Relaxed surfaces of PtMg5V12O36 (C2/m)

Miller indices refer to the conventional cell with roughly a = 13.3 Å, b = 10.3 Å, c = 9.4 Å, beta = 108.4°. A slab's termination, or an adsorbate's site, needn't be the most stable one. Unless it was free, the lattice is the bulk crystal's, which may come from another functional.

A (100) slab (10 Mg, 72 O, 2 Pt and 24 V atoms), relaxed in r2SCAN:
108
Lattice="9.289 0 0 0 10.4381 0 0 0 26.1405" pbc="T T F"
O 7.508 3.505 7.142
O 7.508 6.933 7.142
O 7.527 0 7.204
O 2.879 1.723 7.175
O 2.89 5.219 7.162
O 2.879 8.715 7.175
V 2.653 0 7.823
V 7.258 1.751 7.777
V 2.651 3.483 7.802
V 7.271 5.219 7.803
V 2.651 6.956 7.802
V 7.258 8.687 7.777
O 1.067 0 8.339
O 5.717 1.746 8.3
O 1.099 3.483 8.275
O 5.722 5.219 8.308
O 1.099 6.955 8.275
O 5.717 8.692 8.3
O 3.561 0 9.207
O 8.216 1.759 9.176
O 3.555 3.487 9.208
O 8.209 5.219 9.196
O 3.555 6.951 9.208
O 8.216 8.679 9.176
Pt 0.002 0 9.964
Mg 4.622 1.782 9.977
Mg 9.261 3.494 9.957
Mg 4.618 5.219 9.991
Mg 9.261 6.944 9.957
Mg 4.622 8.656 9.977
O 5.748 0 10.687
O 1.116 1.756 10.689
O 5.767 3.493 10.696
O 1.109 5.219 10.66
O 5.767 6.945 10.696
O 1.116 8.682 10.689
O 8.233 0 11.61
O 3.606 1.748 11.707
O 8.233 3.485 11.709
O 3.57 5.219 11.728
O 8.233 6.953 11.709
O 3.606 8.69 11.707
V 6.6 0 12.099
V 1.994 1.744 12.137
V 6.623 3.482 12.125
V 1.944 5.219 12.104
V 6.623 6.956 12.125
V 1.994 8.694 12.137
O 1.735 0 12.62
O 6.393 1.737 12.663
O 1.725 3.497 12.671
O 6.388 5.219 12.693
O 1.725 6.942 12.671
O 6.393 8.701 12.663
O 4.983 0 13.448
O 0.357 1.722 13.47
O 4.977 3.482 13.478
O 0.347 5.219 13.52
O 4.977 6.956 13.478
O 0.357 8.716 13.47
V 0.138 0 14.037
V 4.747 1.737 14.016
V 0.088 3.475 14.004
V 4.771 5.219 14.041
V 0.088 6.963 14.004
V 4.747 8.701 14.016
O 7.801 0 14.412
O 3.137 1.734 14.432
O 7.764 3.471 14.434
O 7.764 6.968 14.434
O 3.137 8.704 14.432
O 3.138 5.219 14.531
O 5.603 1.726 15.445
O 5.603 8.712 15.445
O 0.972 0 15.48
O 0.966 3.463 15.451
O 5.622 5.219 15.453
O 0.966 6.975 15.451
Mg 6.753 0 16.15
Mg 2.109 1.725 16.184
Mg 6.748 3.437 16.164
Pt 2.08 5.219 16.177
Mg 6.748 7.001 16.164
Mg 2.109 8.714 16.184
O 3.162 0 16.945
O 7.816 1.732 16.933
O 7.81 5.219 16.933
O 7.816 8.706 16.933
O 3.154 3.46 16.965
O 3.154 6.978 16.965
O 5.649 0 17.832
O 5.654 3.473 17.84
O 1.014 5.219 17.802
O 5.654 6.965 17.84
O 0.982 1.736 17.866
O 0.982 8.702 17.866
V 4.1 0 18.337
V 8.72 1.737 18.338
V 8.718 5.219 18.317
V 8.72 8.702 18.338
V 4.113 3.468 18.364
V 4.113 6.97 18.364
O 3.844 5.219 18.936
O 8.481 0 18.979
O 3.863 1.714 18.999
O 8.491 3.496 18.965
O 8.491 6.942 18.965
O 3.863 8.724 18.999

A (20-1) slab (10 Mg, 72 O, 2 Pt and 24 V atoms), relaxed in r2SCAN with the first 48 atoms held:
108
Lattice="10.4381 0 0 -5.2191 9.4833 0 0 0 27.1412" pbc="T T F"
O -1.752 5.43 11.401
O 1.752 5.43 11.401
O 5.219 5.467 11.41
V 5.219 0.113 11.923
O 0 7.446 11.931
O -3.497 7.49 11.912
O 3.497 7.49 11.912
V 1.741 0.123 11.984
V 8.697 0.123 11.984
Mg -1.791 3.53 12.053
Mg 1.791 3.53 12.053
Mg 5.219 3.53 12.053
V -1.741 6.936 12.123
V 1.741 6.936 12.123
V 5.219 6.947 12.183
O -1.722 9.053 12.194
O 1.722 9.053 12.194
O 5.219 9.097 12.175
O 1.752 1.629 12.705
O 5.219 1.593 12.696
O 8.686 1.629 12.705
O 0 3.935 13.317
O 3.498 3.941 13.334
O 6.94 3.941 13.334
O 5.219 6.64 13.824
O -1.748 6.659 13.798
O 1.748 6.659 13.798
O -3.48 8.987 14.417
O 3.48 8.987 14.417
O 0 8.929 14.481
O 0 1.539 14.896
O 3.482 1.519 14.922
O 6.956 1.519 14.922
V 0 3.644 14.941
V 3.482 3.647 14.977
V 6.956 3.647 14.977
Mg -3.479 7.06 15.072
Pt 0 7.06 15.072
Mg 3.479 7.06 15.072
V 1.737 0.989 15.166
V 5.219 0.993 15.202
V 8.701 0.989 15.166
O 1.737 3.117 15.221
O 5.219 3.097 15.247
O 8.701 3.117 15.221
O 3.48 5.132 15.727
O 6.958 5.132 15.727
O 0 5.19 15.662
O -1.753 6.418 7.143
O 1.753 6.418 7.143
O 5.219 6.667 7.308
O 0 1.884 8.511
O 3.481 1.887 8.452
O 6.958 1.887 8.452
O 5.219 3.916 8.721
V -1.746 6.103 8.684
V 1.746 6.103 8.684
O -1.75 3.905 8.758
O 1.75 3.905 8.758
V 5.219 6.129 8.787
O 0 5.486 9.021
O 3.488 5.496 9.041
O 6.951 5.496 9.041
V 3.485 3.41 9.138
V 6.953 3.41 9.138
Pt 0 0.028 9.16
V 0 3.451 9.177
Mg 3.466 0.098 9.298
Mg 6.972 0.098 9.298
O -1.743 7.643 9.464
O 1.743 7.643 9.464
O 5.219 7.622 9.732
O 1.728 0.386 10.287
O 5.219 0.417 10.26
O 8.711 0.386 10.287
O 3.501 3.134 10.795
O 6.937 3.134 10.795
O 0 3.171 10.814
O 5.219 7.448 16.338
O -1.787 7.444 16.35
O 1.787 7.444 16.35
O 1.73 0.695 16.825
O 5.219 0.705 16.85
O 8.708 0.695 16.825
O 3.459 2.932 17.7
O 6.979 2.932 17.7
O 0 2.983 17.667
Mg 0 1.043 17.822
Mg 3.461 1.002 17.847
Mg 6.978 1.002 17.847
V -1.759 7.182 18.03
V 1.759 7.182 18.03
V 5.219 7.201 18.002
O 5.219 5.076 18.095
O -1.751 5.118 18.157
O 1.751 5.118 18.157
O 0 6.704 18.319
O -3.506 6.698 18.426
O 3.506 6.698 18.426
V 0 4.512 18.481
V 3.492 4.478 18.481
V 6.946 4.478 18.481
O -1.743 8.717 18.699
O 1.743 8.717 18.699
O 5.219 8.743 18.658
O 0 4.173 20.017
O 3.512 4.161 20.021
O 6.926 4.161 20.021

A (110) slab (10 Mg, 72 O, 2 Pt and 24 V atoms), relaxed in r2SCAN with the first 54 atoms held:
108
Lattice="8.3402 0 0 -2.3185 8.995 0 0 0 31.0194" pbc="T T F"
O 1.838 4.088 11.726
O 4.544 4.164 11.745
O 7.253 3.462 11.968
V 3.006 8.34 12.124
Mg 2.177 0.561 12.167
V 7.331 1.816 12.238
O 3.135 6.693 12.366
O 0.222 6.036 12.639
O 5.855 5.958 12.567
O 1.728 8.871 13.059
O 4.437 8.953 13.077
O -1.175 8.216 13.299
V 5.276 4.102 13.434
Mg 2.107 5.339 13.495
V -1.063 6.577 13.557
O 5.389 2.462 13.691
O -0.224 1.725 13.914
O 2.485 1.808 13.932
O 3.991 4.643 14.352
O 6.698 4.721 14.424
O 1.079 3.985 14.625
Mg 4.355 1.122 14.823
V 5.222 8.863 14.753
V 1.208 2.339 14.867
O 5.301 7.216 15.023
O -0.331 6.515 15.246
O 2.376 6.591 15.265
O 6.243 0.44 15.687
O 0.577 0.494 15.774
O 1.002 8.777 15.954
V -0.91 4.684 16.108
Mg 4.252 5.892 16.111
V 1.111 7.137 16.208
O 7.503 3.005 16.403
O 1.932 2.281 16.542
O 4.632 2.364 16.601
O 6.17 5.22 17.028
O 0.532 5.281 17.075
O 3.252 4.581 17.26
V 1.38 0.429 17.411
Pt 6.532 1.684 17.478
V 3.343 2.938 17.546
O -0.847 7.782 17.697
O 1.873 7.081 17.882
O 4.575 7.142 17.929
O 0.091 1.004 18.355
O 2.792 1.086 18.414
O 5.561 0.363 18.554
V 1.294 5.225 18.749
Mg 6.494 6.47 18.845
V 3.315 7.678 18.849
O 1.404 3.585 19.003
O 4.146 2.873 19.183
O 6.82 2.928 19.27
O 2.07 3.817 6.772
O 4.585 4.842 7.297
O 2.384 6.417 7.709
O 1.123 1.203 7.855
V 1.102 2.889 7.887
V 3.067 4.913 7.94
O -0.432 3.509 8.053
O 2.106 8.972 8.182
Mg 6.035 3.974 8.396
O 6.914 0.709 8.733
O -0.284 7.982 9.02
Pt -2.059 8.796 8.952
O 4.962 2.519 9.099
V 1.295 7.468 9.074
O 2.159 3.568 9.165
V 5.359 0.884 9.339
O 3.859 5.17 9.743
O 1.109 6.023 9.891
O 6.56 5.144 9.989
O 5.402 7.446 10.15
O 2.17 8.377 10.445
V 5.246 5.875 10.743
V 3.112 3.522 10.815
O 3.129 1.894 11.043
Mg 0.038 4.825 11.026
O 5.989 1.039 11.185
O 0.364 1.328 11.463
O -0.007 5.812 19.685
O 2.713 5.869 19.686
O 5.488 5.175 19.961
V 3.498 1.131 20.125
Mg 0.229 2.282 20.119
V 5.564 3.537 20.236
O 4.082 7.634 20.513
O 1.263 8.523 20.488
O 2.192 1.74 20.994
O 7.734 0.838 21.202
O 4.994 1.815 21.216
O 7.254 3.543 21.394
O -1.609 7.642 21.378
V 3.492 5.877 21.57
Mg 0.157 6.694 21.593
V 5.22 8.278 21.744
O 3.806 4.184 21.771
O 2 6.2 22.185
O 4.593 6.628 22.634
Mg 2.715 2.8 22.671
V 5.509 1.567 22.971
V -0.624 3.867 23.005
O -0.604 5.515 23.108
O 6.31 0.099 23.161
O 0.917 3.236 23.218
O 3.992 1.567 23.631
O 6.383 2.868 23.774

A (201) slab (15 Mg, 108 O, 3 Pt and 36 V atoms), relaxed in r2SCAN with the first 69 atoms held:
162
Lattice="10.4381 0 0 5.2191 12.9336 0 0 0 28.3524" pbc="T T F"
O 5.219 3.281 11.707
O 1.739 3.32 11.784
O 8.699 3.32 11.784
O 6.94 10.906 11.887
O 10.438 10.925 11.888
O 13.936 10.906 11.887
O 5.219 0.641 12.038
O 1.721 0.659 12.038
O 8.717 0.659 12.038
Mg 5.219 12.25 11.963
Mg 8.647 12.25 11.963
Mg 12.23 12.25 11.963
O 3.48 8.246 12.142
O 6.958 8.246 12.142
O 10.438 8.285 12.219
O 3.497 5.371 12.642
O 6.941 5.371 12.642
O 10.438 5.373 12.69
V 1.737 2.088 12.902
V 5.219 2.053 12.892
V 8.701 2.088 12.902
V 5.219 5.429 13.246
V 8.697 5.369 13.234
V 12.18 5.369 13.234
O 3.482 2.126 13.484
O 6.956 2.126 13.484
O 10.438 2.143 13.512
O 5.219 12.155 14.002
O 8.686 12.177 13.971
O 12.19 12.177 13.971
O 8.69 6.834 14.094
O 12.186 6.834 14.094
O 5.219 6.851 14.121
Mg 3.479 8.166 14.176
Mg 6.959 8.166 14.176
Pt 10.438 8.166 14.176
O 5.219 9.482 14.231
O 8.69 9.499 14.258
O 12.186 9.499 14.258
O 1.752 4.156 14.382
O 5.219 4.178 14.351
O 8.686 4.156 14.382
O 5.219 1.257 14.841
O 1.737 1.274 14.869
O 8.701 1.274 14.869
V 5.219 10.904 15.106
V 8.697 10.964 15.118
V 12.18 10.964 15.118
V 3.482 1.312 15.451
V 6.956 1.312 15.451
V 10.438 1.346 15.46
O 6.941 10.962 15.71
O 10.438 10.96 15.663
O 13.935 10.962 15.71
O 10.438 8.048 16.133
O 3.48 8.087 16.211
O 6.958 8.087 16.211
O 3.498 2.74 16.314
O 6.94 2.74 16.314
O 10.438 2.758 16.315
Mg 1.791 4.083 16.389
Mg 5.219 4.083 16.389
Mg 8.647 4.083 16.389
O 3.498 5.427 16.465
O 6.94 5.427 16.465
O 10.438 5.408 16.464
O 3.48 0.079 16.568
O 6.958 0.079 16.568
O 10.438 0.119 16.646
O 8.711 9.206 7.327
O 5.195 9.149 7.372
O 12.251 9.061 7.393
O 12.263 11.724 7.525
O 5.272 11.805 7.512
O 8.738 11.829 7.528
Mg 3.535 8.308 7.891
O 5.273 0.61 8.077
O 8.708 0.728 8.127
O 1.73 0.747 8.19
V 8.715 10.335 8.411
V 12.149 10.336 8.438
V 5.296 10.422 8.427
V 3.379 0.434 8.619
V 6.86 0.473 8.633
V 10.319 0.538 8.734
O 13.933 10.164 9.03
O 6.971 10.364 9.085
O 10.455 10.351 9.094
O 3.653 2.188 9.156
O 6.936 2.228 9.19
O 10.464 2.129 9.445
Pt 5.278 3.355 9.48
O 3.477 7.214 9.46
O 6.958 7.357 9.592
O 10.471 7.362 9.647
O 6.883 4.659 9.721
O 10.419 4.677 9.663
Mg 1.796 3.166 9.771
Mg 8.71 3.307 9.766
O 3.591 4.572 9.775
O 5.089 12.404 9.998
O 8.614 12.534 10.026
O 12.116 12.505 10.012
O 5.226 9.414 10.405
O 8.711 9.432 10.396
O 12.185 9.443 10.412
V 3.504 6.037 10.646
V 6.956 6.135 10.634
V 10.438 6.078 10.613
V 6.959 9.474 11.009
V 10.436 9.515 11.007
V 13.933 9.483 11.025
O 8.693 6.104 11.237
O 12.215 6.068 11.226
O 5.199 6.201 11.262
O 5.231 10.142 17.129
O 8.691 10.237 17.121
O 12.157 10.274 17.15
V 10.447 6.826 17.302
V 3.492 6.868 17.329
V 6.952 6.86 17.314
V 13.923 10.243 17.735
V 6.929 10.283 17.697
V 10.421 10.329 17.705
O 8.711 6.874 17.915
O 5.225 6.907 17.972
O 12.182 6.873 17.964
O 1.67 3.875 18.399
O 5.262 3.925 18.387
Mg 7.113 0.171 18.531
O 8.694 4.036 18.477
Mg 3.518 0.278 18.551
O 6.859 11.693 18.642
O 10.367 11.697 18.647
O 13.982 11.698 18.683
O 6.993 9.043 18.84
O 10.429 9.042 18.793
O 13.89 8.997 18.759
Pt 0.029 0.014 18.931
O 5.368 1.256 18.915
O 8.857 1.255 19.057
O 1.684 1.196 19.175
O 3.497 5.904 19.291
O 6.962 6.087 19.361
O 10.457 6.073 19.367
V 5.228 2.841 19.639
V 1.68 2.902 19.737
V 8.709 2.881 19.73
V 8.707 5.806 19.859
V 12.261 5.891 19.938
V 5.181 5.86 19.952
O 3.546 2.644 20.128
O 7.038 2.677 20.263
O 10.433 2.794 20.336
Mg 6.932 7.969 20.399
Mg 10.475 7.972 20.361
O 8.711 7.335 20.832
O 1.831 4.538 20.907
O 5.254 4.511 20.899
O 8.697 4.617 20.964
O 5.276 7.159 20.983
O 12.149 7.195 20.955
